Relaxed crystal structures

TlRu3Te3 (P63/m), relaxed in r2SCAN+rVV10:
{"group": "P6_3/m", "cell": {"a": 9.28, "c": 4.492}, "sites": [["Tl", "2c", "1/3", "2/3", 0.25], ["Ru", "6h", 0.1513, 0.1766, 0.25], ["Te", "6h", 0.3563, 0.0528, 0.25]]}

TlFe3Te3 (P63/m), no spin, relaxed in r2SCAN+rVV10:
{"group": "P6_3/m", "cell": {"a": 9.232, "c": 4.118}, "sites": [["Tl", "2c", "1/3", "2/3", 0.25], ["Fe", "6h", 0.0158, 0.1594, 0.25], ["Te", "6h", 0.3368, 0.301, 0.25]]}

AuZrTe5 (Cmcm), relaxed in r2SCAN+rVV10:
{"group": "Cmcm", "cell": {"a": 3.901, "b": 14.638, "c": 15.742}, "sites": [["Au", "4a", 0, 0, 0], ["Zr", "4c", 0, 0.5069, 0.25], ["Te", "4c", 0, 0.8565, 0.25], ["Te", "8f", 0, 0.126, 0.1615], ["Te", "8f", 0, 0.4072, 0.083]]}

AgZrTe5 (Cmcm), relaxed in r2SCAN+rVV10:
{"group": "Cmcm", "cell": {"a": 3.913, "b": 14.726, "c": 15.455}, "sites": [["Ag", "4a", 0, 0, 0], ["Zr", "4c", 0, 0.5059, 0.25], ["Te", "4c", 0, 0.8554, 0.25], ["Te", "8f", 0, 0.1237, 0.1596], ["Te", "8f", 0, 0.4011, 0.0841]]}

AuTiTe5 (Cmcm), relaxed in r2SCAN+rVV10:
{"group": "Cmcm", "cell": {"a": 3.783, "b": 14.223, "c": 15.869}, "sites": [["Au", "4a", 0, 0, 0], ["Ti", "4c", 0, 0.5017, 0.25], ["Te", "4c", 0, 0.8546, 0.25], ["Te", "8f", 0, 0.1165, 0.1631], ["Te", "8f", 0, 0.4039, 0.0884]]}

AuThTe5 (Cmcm), relaxed in r2SCAN+rVV10:
{"group": "Cmcm", "cell": {"a": 4.186, "b": 15.33, "c": 15.254}, "sites": [["Au", "4a", 0, 0, 0], ["Th", "4c", 0, 0.5235, 0.25], ["Te", "4c", 0, 0.8682, 0.25], ["Te", "8f", 0, 0.1501, 0.1582], ["Te", "8f", 0, 0.4119, 0.0723]]}
